Relaxed structures: VSe2

Sheets with different numbers of (0001) layers were taken from layered VSe2, stacked as in the bulk. Each sheet stands free in vacuum, and its atoms and in-plane lattice relaxed.

VSe2 (R3m), spin-polarized, relaxed in r2SCAN+D3(BJ) (our DFT code):
{"group": "R3m", "cell": {"a": 3.33, "c": 19.023}, "sites": [["Se", "3a", 0, 0, 0.5836], ["Se", "3a", 0, 0, 0.7497], ["V", "3a", 0, 0, 0.0001]]}

VSe2 (R3m), spin-polarized, relaxed in rVV10 (our DFT code):
{"group": "R3m", "cell": {"a": 3.382, "c": 19.036}, "sites": [["Se", "3a", 0, 0, 0.2491], ["Se", "3a", 0, 0, 0.4176], ["V", "3a", 0, 0, 0.9998]]}

VSe2 (R3m), spin-polarized, relaxed in HSE06+D3 (VASP):
{"group": "R3m", "cell": {"a": 3.3, "c": 19.454}, "sites": [["Se", "3a", 0, 0, 0.5856], ["Se", "3a", 0, 0, 0.7477], ["V", "3a", 0, 0, 0.0001]]}

A sheet of VSe2 (R3m), 1 layer, spin-polarized, relaxed in r2SCAN+D3(BJ) (our DFT code):
3
Lattice="3.3297 0 0 -1.6648 2.8836 0 0 0 16.2074" pbc="T T F"
Se 0 1.922 6.522
V 0 0 8.105
Se 0 1.922 9.688

A sheet of VSe2 (R3m), 1 layer, spin-polarized, relaxed in rVV10 (our DFT code):
3
Lattice="3.3716 0 0 -1.6858 2.9199 0 0 0 16.2074" pbc="T T F"
Se 0 1.947 6.494
V 0 0 8.105
Se 0 1.947 9.716

A sheet of VSe2 (R3m), 1 layer, spin-polarized, relaxed in HSE06+D3 (VASP):
3
Lattice="3.3037 0 0 -1.6518 2.861 0 0 0 16.2074" pbc="T T F"
Se 0 1.907 6.526
V 0 0 8.105
Se 0 1.907 9.684

A sheet of VSe2 (R3m), 2 layers, spin-polarized, relaxed in r2SCAN+D3(BJ) (our DFT code):
6
Lattice="3.3295 0 0 -1.6648 2.8835 0 0 0 22.5488" pbc="T T F"
Se 0 1.922 6.512
V 0 0 8.096
Se 0 1.922 9.675
Se 1.665 0.961 12.876
V 0 1.922 14.457
Se 1.665 0.961 16.039

A sheet of VSe2 (R3m), 2 layers, spin-polarized, relaxed in rVV10 (our DFT code):
6
Lattice="3.3753 0 0 -1.6877 2.9231 0 0 0 22.5488" pbc="T T F"
Se 0 1.949 6.476
V 0 0 8.09
Se 0 1.949 9.693
Se 1.688 0.974 12.858
V 0 1.949 14.464
Se 1.688 0.974 16.074

A sheet of VSe2 (R3m), 3 layers, spin-polarized, relaxed in r2SCAN+D3(BJ) (our DFT code):
9
Lattice="3.3295 0 0 -1.6648 2.8834 0 0 0 28.8902" pbc="T T F"
Se 0 1.922 6.512
V 0 0 8.097
Se 0 1.922 9.676
Se 1.665 0.961 12.865
V 0 1.922 14.447
Se 1.665 0.961 16.025
Se 0 0 19.217
V 1.665 0.961 20.798
Se 0 0 22.38

A sheet of VSe2 (R3m), 3 layers, spin-polarized, relaxed in rVV10 (our DFT code):
9
Lattice="3.3773 0 0 -1.6887 2.9248 0 0 0 28.8902" pbc="T T F"
Se 0 1.95 6.473
V 0 0 8.086
Se 0 1.95 9.688
Se 1.689 0.975 12.84
V 0 1.95 14.449
Se 1.689 0.975 16.051
Se 0 0 19.204
V 1.689 0.975 20.809
Se 0 0 22.419
